Relaxed structures from a DFT study of the reaction SiH2Cl2(g) → SiH2Cl* + Cl* (dissociative adsorption) at the two atoms of one dimer (bare Si and bare Si) on otherwise Br-covered Si(001)-2×1

They can include metastable forms and reference structures, such as a clean host or a free molecule. Learned potentials proposed many of the starting structures, and made any amorphous part.

A slab (Br14Cl2H34Si113), relaxed in r2SCAN+rVV10 with the first 64 atoms held:
163
Lattice="15.3748 0 0 0 15.3748 0 0 0 27.5" pbc="T T F"
H 1.922 0.789 6
H 5.766 0.789 6
H 9.609 0.789 6
H 13.453 0.789 6
H 1.922 3.055 6
H 5.766 3.055 6
H 9.609 3.055 6
H 13.453 3.055 6
H 1.922 4.633 6
H 5.766 4.633 6
H 9.609 4.633 6
H 13.453 4.633 6
H 1.922 6.899 6
H 5.766 6.899 6
H 9.609 6.899 6
H 13.453 6.899 6
H 1.922 8.476 6
H 5.766 8.476 6
H 9.609 8.476 6
H 13.453 8.476 6
H 1.922 10.742 6
H 5.766 10.742 6
H 9.609 10.742 6
H 13.453 10.742 6
H 1.922 12.32 6
H 5.766 12.32 6
H 9.609 12.32 6
H 13.453 12.32 6
H 1.922 14.586 6
H 5.766 14.586 6
H 9.609 14.586 6
H 13.453 14.586 6
Si 1.922 1.922 6.968
Si 5.766 1.922 6.968
Si 9.609 1.922 6.968
Si 13.453 1.922 6.968
Si 1.922 5.766 6.968
Si 5.766 5.766 6.968
Si 9.609 5.766 6.968
Si 13.453 5.766 6.968
Si 1.922 9.609 6.968
Si 5.766 9.609 6.968
Si 9.609 9.609 6.968
Si 13.453 9.609 6.968
Si 1.922 13.453 6.968
Si 5.766 13.453 6.968
Si 9.609 13.453 6.968
Si 13.453 13.453 6.968
Si 0 1.922 8.327
Si 3.844 1.922 8.327
Si 7.687 1.922 8.327
Si 11.531 1.922 8.327
Si 0 5.766 8.327
Si 3.844 5.766 8.327
Si 7.687 5.766 8.327
Si 11.531 5.766 8.327
Si 0 9.609 8.327
Si 3.844 9.609 8.327
Si 7.687 9.609 8.327
Si 11.531 9.609 8.327
Si 0 13.453 8.327
Si 3.844 13.453 8.327
Si 7.687 13.453 8.327
Si 11.531 13.453 8.327
Si 3.878 0 9.686
Si 7.662 0 9.687
Si 11.561 0 9.687
Si 15.344 0 9.683
Si 3.874 3.844 9.685
Si 7.655 3.842 9.681
Si 11.562 3.842 9.682
Si 15.338 3.845 9.687
Si 3.874 7.687 9.683
Si 7.661 7.687 9.681
Si 11.566 7.687 9.682
Si 15.342 7.687 9.682
Si 3.874 11.531 9.685
Si 7.655 11.533 9.681
Si 11.562 11.533 9.682
Si 15.338 11.53 9.687
Si 1.923 0 10.962
Si 9.612 0 10.976
Si 1.92 3.844 10.962
Si 9.607 3.836 10.955
Si 1.92 7.687 10.96
Si 9.612 7.687 10.957
Si 1.92 11.531 10.962
Si 9.608 11.538 10.955
Si 5.772 0 11.124
Si 13.454 0 11.12
Si 5.767 3.844 11.121
Si 13.446 3.852 11.129
Si 5.769 7.687 11.113
Si 13.457 7.687 11.121
Si 5.767 11.531 11.121
Si 13.446 11.523 11.128
Si 1.923 1.922 12.284
Si 9.615 1.927 12.295
Si 1.918 5.766 12.283
Si 9.641 5.758 12.268
Si 1.918 9.609 12.283
Si 9.641 9.616 12.268
Si 9.615 13.448 12.295
Si 1.923 13.453 12.284
Si 5.772 1.924 12.522
Si 13.454 1.923 12.517
Si 5.767 5.772 12.515
Si 13.426 5.775 12.53
Si 5.767 9.602 12.515
Si 13.426 9.6 12.53
Si 5.772 13.451 12.522
Si 13.454 13.452 12.517
Si 7.799 5.753 13.741
Si 7.799 9.622 13.74
Si 0.094 1.923 13.767
Si 3.753 1.92 13.764
Si 7.786 1.928 13.781
Si 11.447 1.93 13.779
Si 0.083 5.765 13.759
Si 3.748 5.769 13.765
Si 11.414 5.863 13.794
Si 11.415 9.512 13.793
Si 0.083 9.609 13.758
Si 3.748 9.606 13.765
Si 7.786 13.447 13.781
Si 11.447 13.445 13.779
Si 0.094 13.451 13.767
Si 3.753 13.454 13.764
Si 8.669 7.687 14.748
Si 0.715 0 14.974
Si 3.13 0 14.976
Si 8.41 0 14.983
Si 10.826 0 14.982
Si 0.717 3.847 14.973
Si 3.133 3.844 14.969
Si 8.441 3.855 14.971
Si 10.855 3.889 14.95
Si 0.693 7.687 14.97
Si 3.115 7.687 14.977
Si 0.717 11.527 14.973
Si 3.132 11.531 14.969
Si 8.44 11.52 14.971
Si 10.855 11.486 14.95
Si 10.993 7.688 15.27
Cl 7.6 7.686 16.891
Br 15.231 7.687 17.035
Br 3.86 0.001 17.075
Br 11.546 0.001 17.085
Br 15.357 -0.001 17.072
Br 0.012 3.841 17.081
Br 3.882 3.844 17.063
Br 7.714 3.934 17.085
Br 11.58 3.946 17.064
Br 3.892 7.689 17.07
Br 7.713 11.438 17.084
Br 11.58 11.43 17.064
Br 0.012 11.532 17.081
Br 3.881 11.533 17.064
Br 7.675 15.373 17.083
H 9.957 6.422 18.063
H 9.954 8.955 18.063
Si 9.245 7.688 18.266
Cl 8.293 7.686 20.063

A slab (Br14Cl2H34Si113), relaxed in r2SCAN+rVV10 with the first 64 atoms held:
163
Lattice="15.3748 0 0 0 15.3748 0 0 0 27.5" pbc="T T F"
H 1.922 0.789 6
H 5.766 0.789 6
H 9.609 0.789 6
H 13.453 0.789 6
H 1.922 3.055 6
H 5.766 3.055 6
H 9.609 3.055 6
H 13.453 3.055 6
H 1.922 4.633 6
H 5.766 4.633 6
H 9.609 4.633 6
H 13.453 4.633 6
H 1.922 6.899 6
H 5.766 6.899 6
H 9.609 6.899 6
H 13.453 6.899 6
H 1.922 8.476 6
H 5.766 8.476 6
H 9.609 8.476 6
H 13.453 8.476 6
H 1.922 10.742 6
H 5.766 10.742 6
H 9.609 10.742 6
H 13.453 10.742 6
H 1.922 12.32 6
H 5.766 12.32 6
H 9.609 12.32 6
H 13.453 12.32 6
H 1.922 14.586 6
H 5.766 14.586 6
H 9.609 14.586 6
H 13.453 14.586 6
Si 1.922 1.922 6.968
Si 5.766 1.922 6.968
Si 9.609 1.922 6.968
Si 13.453 1.922 6.968
Si 1.922 5.766 6.968
Si 5.766 5.766 6.968
Si 9.609 5.766 6.968
Si 13.453 5.766 6.968
Si 1.922 9.609 6.968
Si 5.766 9.609 6.968
Si 9.609 9.609 6.968
Si 13.453 9.609 6.968
Si 1.922 13.453 6.968
Si 5.766 13.453 6.968
Si 9.609 13.453 6.968
Si 13.453 13.453 6.968
Si 0 1.922 8.327
Si 3.844 1.922 8.327
Si 7.687 1.922 8.327
Si 11.531 1.922 8.327
Si 0 5.766 8.327
Si 3.844 5.766 8.327
Si 7.687 5.766 8.327
Si 11.531 5.766 8.327
Si 0 9.609 8.327
Si 3.844 9.609 8.327
Si 7.687 9.609 8.327
Si 11.531 9.609 8.327
Si 0 13.453 8.327
Si 3.844 13.453 8.327
Si 7.687 13.453 8.327
Si 11.531 13.453 8.327
Si 3.878 0 9.686
Si 7.661 0 9.686
Si 11.562 0 9.686
Si 15.345 0 9.683
Si 3.875 3.844 9.686
Si 7.654 3.842 9.681
Si 11.561 3.842 9.682
Si 15.338 3.845 9.687
Si 3.874 7.687 9.684
Si 7.662 7.688 9.682
Si 11.566 7.687 9.682
Si 15.342 7.687 9.683
Si 3.875 11.531 9.685
Si 7.654 11.533 9.681
Si 11.563 11.533 9.681
Si 15.338 11.529 9.688
Si 1.923 0 10.962
Si 9.612 0.002 10.973
Si 1.92 3.843 10.962
Si 9.606 3.838 10.954
Si 1.921 7.687 10.961
Si 9.612 7.688 10.959
Si 1.921 11.53 10.962
Si 9.608 11.539 10.953
Si 5.771 0 11.122
Si 13.455 0 11.119
Si 5.767 3.846 11.123
Si 13.445 3.851 11.127
Si 5.769 7.687 11.114
Si 13.456 7.687 11.122
Si 5.767 11.528 11.123
Si 13.445 11.522 11.128
Si 1.923 1.922 12.284
Si 9.616 1.927 12.292
Si 1.919 5.766 12.284
Si 9.64 5.759 12.27
Si 1.92 9.608 12.284
Si 9.645 9.619 12.269
Si 9.616 13.45 12.289
Si 1.923 13.452 12.284
Si 5.772 1.924 12.521
Si 13.454 1.923 12.516
Si 5.769 5.775 12.521
Si 13.423 5.773 12.529
Si 5.769 9.6 12.52
Si 13.423 9.6 12.531
Si 5.771 13.45 12.52
Si 13.454 13.451 12.515
Si 7.802 5.755 13.749
Si 7.805 9.614 13.743
Si 0.094 1.923 13.766
Si 3.753 1.921 13.764
Si 7.786 1.928 13.777
Si 11.447 1.932 13.776
Si 0.081 5.763 13.755
Si 3.747 5.77 13.769
Si 11.413 5.862 13.795
Si 11.414 9.504 13.801
Si 0.082 9.61 13.755
Si 3.748 9.603 13.77
Si 11.446 13.446 13.773
Si 0.093 13.451 13.767
Si 3.753 13.454 13.765
Si 7.786 13.45 13.774
Si 8.696 7.685 14.748
Si 10.859 11.488 14.946
Si 0.714 0 14.974
Si 3.129 0 14.975
Si 8.411 0.001 14.979
Si 10.826 0.001 14.978
Si 0.715 3.847 14.973
Si 3.131 3.843 14.97
Si 8.44 3.851 14.972
Si 10.855 3.887 14.953
Si 0.682 7.686 14.966
Si 3.103 7.686 14.981
Si 0.715 11.526 14.972
Si 3.131 11.53 14.969
Si 8.443 11.521 14.958
Si 11.011 7.68 15.29
Cl 7.52 7.679 16.895
Br 15.205 7.685 17.024
Br 3.86 0.001 17.075
Br 11.546 0.01 17.082
Br 0.01 3.841 17.081
Br 3.879 3.842 17.065
Br 7.704 3.913 17.078
Br 11.579 3.945 17.062
Br 3.837 7.685 17.09
Br 0.014 11.528 17.081
Br 3.872 11.533 17.067
Br 7.682 11.468 17.071
Br 11.595 11.475 17.058
Br 7.675 15.37 17.079
Br 15.356 15.372 17.072
H 9.865 9.203 17.713
Si 8.896 8.332 18.383
Cl 9.775 6.69 19.162
H 8.005 8.957 19.371

A slab (Br14Cl2H34Si113), relaxed in r2SCAN+rVV10 with the first 64 atoms held:
163
Lattice="15.3748 0 0 0 15.3748 0 0 0 27.5" pbc="T T F"
H 1.922 0.789 6
H 5.766 0.789 6
H 9.609 0.789 6
H 13.453 0.789 6
H 1.922 3.055 6
H 5.766 3.055 6
H 9.609 3.055 6
H 13.453 3.055 6
H 1.922 4.633 6
H 5.766 4.633 6
H 9.609 4.633 6
H 13.453 4.633 6
H 1.922 6.899 6
H 5.766 6.899 6
H 9.609 6.899 6
H 13.453 6.899 6
H 1.922 8.476 6
H 5.766 8.476 6
H 9.609 8.476 6
H 13.453 8.476 6
H 1.922 10.742 6
H 5.766 10.742 6
H 9.609 10.742 6
H 13.453 10.742 6
H 1.922 12.32 6
H 5.766 12.32 6
H 9.609 12.32 6
H 13.453 12.32 6
H 1.922 14.586 6
H 5.766 14.586 6
H 9.609 14.586 6
H 13.453 14.586 6
Si 1.922 1.922 6.968
Si 5.766 1.922 6.968
Si 9.609 1.922 6.968
Si 13.453 1.922 6.968
Si 1.922 5.766 6.968
Si 5.766 5.766 6.968
Si 9.609 5.766 6.968
Si 13.453 5.766 6.968
Si 1.922 9.609 6.968
Si 5.766 9.609 6.968
Si 9.609 9.609 6.968
Si 13.453 9.609 6.968
Si 1.922 13.453 6.968
Si 5.766 13.453 6.968
Si 9.609 13.453 6.968
Si 13.453 13.453 6.968
Si 0 1.922 8.327
Si 3.844 1.922 8.327
Si 7.687 1.922 8.327
Si 11.531 1.922 8.327
Si 0 5.766 8.327
Si 3.844 5.766 8.327
Si 7.687 5.766 8.327
Si 11.531 5.766 8.327
Si 0 9.609 8.327
Si 3.844 9.609 8.327
Si 7.687 9.609 8.327
Si 11.531 9.609 8.327
Si 0 13.453 8.327
Si 3.844 13.453 8.327
Si 7.687 13.453 8.327
Si 11.531 13.453 8.327
Si 3.873 -0.001 9.684
Si 7.655 0.001 9.685
Si 11.557 -0.001 9.687
Si 15.341 0.001 9.685
Si 3.88 3.845 9.687
Si 7.656 3.843 9.683
Si 11.565 3.841 9.679
Si 15.343 3.845 9.686
Si 3.877 7.688 9.683
Si 7.652 7.687 9.684
Si 11.555 7.687 9.683
Si 15.344 7.687 9.684
Si 3.882 11.53 9.686
Si 7.659 11.531 9.684
Si 11.567 11.534 9.679
Si 15.344 11.53 9.686
Si 1.92 0.002 10.963
Si 1.924 3.844 10.961
Si 9.614 3.834 10.952
Si 1.923 7.688 10.96
Si 9.605 7.686 10.963
Si 1.926 11.534 10.96
Si 9.618 11.537 10.953
Si 9.604 15.373 10.972
Si 5.763 -0.001 11.119
Si 13.448 0.001 11.122
Si 13.448 3.845 11.123
Si 5.771 3.852 11.129
Si 5.762 7.687 11.123
Si 13.447 7.687 11.115
Si 5.773 11.524 11.129
Si 13.45 11.529 11.124
Si 1.92 1.924 12.286
Si 9.603 1.923 12.288
Si 1.924 5.766 12.28
Si 9.575 5.755 12.273
Si 1.928 9.612 12.278
Si 9.586 9.615 12.274
Si 9.6 13.448 12.29
Si 1.92 13.454 12.284
Si 5.761 1.922 12.515
Si 13.446 1.924 12.522
Si 5.783 5.774 12.533
Si 13.445 5.775 12.519
Si 5.789 9.601 12.531
Si 13.45 9.6 12.521
Si 5.767 13.452 12.517
Si 13.451 13.453 12.52
Si 0.088 1.923 13.765
Si 3.747 1.925 13.77
Si 7.77 1.924 13.769
Si 11.43 1.926 13.776
Si 11.418 5.747 13.764
Si 0.093 5.769 13.758
Si 3.752 5.768 13.765
Si 7.797 5.845 13.796
Si 7.806 9.529 13.792
Si 0.099 9.613 13.759
Si 3.758 9.607 13.759
Si 11.428 9.618 13.773
Si 7.773 13.44 13.782
Si 0.092 13.454 13.769
Si 3.75 13.455 13.763
Si 11.434 13.456 13.766
Si 10.454 7.68 14.67
Si 0.712 0.002 14.976
Si 3.128 0.001 14.976
Si 10.807 0.001 14.979
Si 0.705 3.848 14.97
Si 3.12 3.849 14.977
Si 10.766 3.844 14.975
Si 8.352 3.872 14.956
Si 0.714 7.692 14.965
Si 3.137 7.69 14.978
Si 0.722 11.532 14.975
Si 3.137 11.529 14.968
Si 8.375 11.49 14.968
Si 10.788 11.536 14.961
Si 8.392 15.372 14.978
Si 8.194 7.69 15.252
H 11.295 7.479 16.757
Br 7.598 3.881 17.05
Br 3.955 7.692 17.047
Br 15.225 7.7 17.019
Br 11.592 11.492 17.041
Br 3.857 0.004 17.074
Br 11.54 0.02 17.078
Br 15.354 0.005 17.074
Br 3.813 3.846 17.088
Br 15.327 3.857 17.063
Br 11.514 3.959 17.071
Br 7.701 11.391 17.091
Br 0.015 11.532 17.083
Br 3.877 11.538 17.063
Br 7.668 15.349 17.079
Si 11.064 7.63 18.25
H 10.965 9.053 18.594
Cl 9.335 6.691 18.724
Cl 12.625 6.79 19.243
